Relaxed structures: F-43m CdSe(111)A on R-3m Bi2Se3(0001)

4 cells of CdSe(111)A on 4 of Bi2Se3(0001), with [01-1] along [1-210]; the film is strained by −4.0% and −4.0% in the plane and +3.5% along its normal. The learned potential PET-MAD placed the film on the substrate, for up to three pairs of terminations. DFT then relaxed up to 6 Å on each side of the interface, with the rest of the substrate held and the rest of the film rigid, and the same atoms of each slab alone.

The interface (24 Bi, 28 Cd and 64 Se atoms), relaxed in r2SCAN+rVV10:
116
Lattice="8.2951 0 0 -4.1476 7.1838 0 0 0 67.2" pbc="T T F"
Se 0.008 0.007 7.303
Se 4.156 0.007 7.303
Se -2.066 3.599 7.303
Se 2.082 3.599 7.303
Bi 2.08 1.204 8.842
Bi 6.228 1.204 8.842
Bi 0.006 4.795 8.842
Bi 4.154 4.795 8.842
Se 0.005 2.398 10.779
Se 4.153 2.398 10.779
Se -2.069 5.99 10.779
Se 2.079 5.99 10.779
Bi 0 0 12.698
Bi 4.148 0 12.698
Bi -2.074 3.592 12.698
Bi 2.074 3.592 12.698
Se 2.074 1.197 14.257
Se 6.221 1.197 14.257
Se 0 4.789 14.257
Se 4.148 4.789 14.257
Se 0 2.395 17.003
Se 4.148 2.395 17.003
Se -2.074 5.986 17.003
Se 2.074 5.986 17.003
Bi 0 0 18.562
Bi 4.148 0 18.562
Bi -2.074 3.592 18.562
Bi 2.074 3.592 18.562
Se 2.074 1.197 20.497
Se 6.221 1.197 20.497
Se 0 4.789 20.497
Se 4.148 4.789 20.497
Bi 0 2.395 22.433
Bi 4.148 2.395 22.433
Bi -2.074 5.986 22.433
Bi 2.074 5.986 22.433
Se 0 0 23.992
Se 4.148 0 23.992
Se -2.074 3.592 23.992
Se 2.074 3.592 23.992
Se 2.074 1.197 26.738
Se 6.221 1.197 26.738
Se 0 4.789 26.738
Se 4.148 4.789 26.738
Bi 0 2.395 28.297
Bi 4.148 2.395 28.297
Bi -2.074 5.986 28.297
Bi 2.074 5.986 28.297
Se 8.288 0.006 30.247
Se -2.027 3.617 30.212
Se 2.026 3.618 30.207
Se -0.001 7.137 30.221
Bi 2.063 1.206 32.031
Bi 6.215 1.206 32.016
Bi 4.14 4.791 32.02
Bi -0.009 4.804 32.78
Se 2.342 6.145 33.639
Se -0.007 2.103 33.654
Se -2.374 6.155 33.657
Se 4.135 2.403 33.82
Se -0.002 4.828 35.477
Cd 4.137 2.42 36.574
Cd -0.016 2.566 36.933
Cd -1.991 5.962 36.9
Cd 1.949 5.952 36.958
Se -0.018 0.043 37.64
Se 6.065 3.559 37.946
Se 4.12 0.184 37.953
Se 2.203 3.537 37.962
Cd 8.254 0.062 40.39
Cd 6.162 3.644 40.545
Cd 4.104 0.082 40.551
Cd 2.046 3.645 40.556
Se 2.034 1.258 41.533
Se 6.181 1.258 41.533
Se -0.04 4.85 41.533
Se 4.107 4.85 41.533
Cd 2.034 1.258 44.159
Cd 6.182 1.258 44.159
Cd -0.04 4.85 44.159
Cd 4.108 4.85 44.159
Se -0.04 2.455 45.186
Se 4.107 2.455 45.186
Se -2.114 6.047 45.186
Se 2.034 6.047 45.186
Cd -0.04 2.455 47.812
Cd 4.108 2.455 47.812
Cd -2.114 6.047 47.812
Cd 2.034 6.047 47.812
Se 4.107 0.061 48.84
Se 8.255 0.061 48.84
Se 2.034 3.652 48.84
Se 6.181 3.652 48.84
Cd 4.108 0.06 51.466
Cd 8.255 0.06 51.466
Cd 2.034 3.652 51.466
Cd 6.182 3.652 51.466
Se 2.034 1.258 52.493
Se 6.181 1.258 52.493
Se -0.04 4.85 52.493
Se 4.107 4.85 52.493
Cd 2.033 1.268 55.124
Cd 6.183 1.257 55.117
Cd -0.03 4.866 55.116
Cd 4.1 4.862 55.116
Se 2.036 6.056 56.107
Se -0.054 2.475 56.162
Se 4.122 2.471 56.159
Se -2.114 6.04 56.158
Cd 0.331 2.256 58.748
Cd 3.745 2.256 58.748
Cd 2.037 6.062 58.74
Cd -2.111 6.489 58.743
Se 4.167 0.039 59.943
Se 8.202 0.04 59.943
Se 2.039 3.732 59.939

The strained slab of F-43m CdSe(111)A alone (28 Cd and 28 Se atoms), relaxed in r2SCAN+rVV10:
56
Lattice="8.2951 0 0 -4.1476 7.1838 0 0 0 38.4" pbc="T T F"
Se -0.038 4.869 6.707
Cd -0.036 2.695 8.323
Cd -1.917 5.963 8.323
Cd 1.845 5.956 8.321
Se -0.04 0.08 9.053
Cd 4.114 2.483 9.492
Se -2.027 3.725 9.758
Se 1.956 3.719 9.757
Se -0.035 7.179 9.755
Cd 8.25 0.067 11.996
Cd 4.104 0.062 12.341
Cd -2.112 3.661 12.342
Cd 2.026 3.661 12.342
Se 2.03 1.265 13.284
Se 6.177 1.265 13.284
Se -0.044 4.857 13.284
Se 4.103 4.857 13.284
Cd 2.03 1.265 15.91
Cd 6.178 1.265 15.91
Cd -0.044 4.857 15.91
Cd 4.104 4.857 15.91
Se -0.044 2.462 16.937
Se 4.103 2.462 16.937
Se -2.118 6.054 16.937
Se 2.03 6.054 16.937
Cd -0.044 2.462 19.563
Cd 4.104 2.462 19.563
Cd -2.118 6.054 19.563
Cd 2.03 6.054 19.563
Se 4.103 0.068 20.591
Se 8.251 0.068 20.591
Se 2.03 3.66 20.591
Se 6.177 3.66 20.591
Cd 4.104 0.068 23.217
Cd 8.251 0.068 23.217
Cd 2.03 3.66 23.217
Cd 6.178 3.66 23.217
Se 2.03 1.265 24.244
Se 6.177 1.265 24.244
Se -0.044 4.857 24.244
Se 4.103 4.857 24.244
Cd 2.029 1.275 26.875
Cd 6.179 1.264 26.867
Cd -0.034 4.874 26.866
Cd 4.096 4.87 26.866
Se -0.058 2.482 27.913
Se 4.118 2.478 27.91
Se -2.118 6.047 27.909
Se 2.032 6.063 27.858
Cd 0.327 2.263 30.499
Cd 3.741 2.263 30.499
Cd 2.033 6.069 30.491
Cd -2.115 6.497 30.493
Se 4.163 0.046 31.693
Se 8.198 0.047 31.694
Se 2.035 3.74 31.69
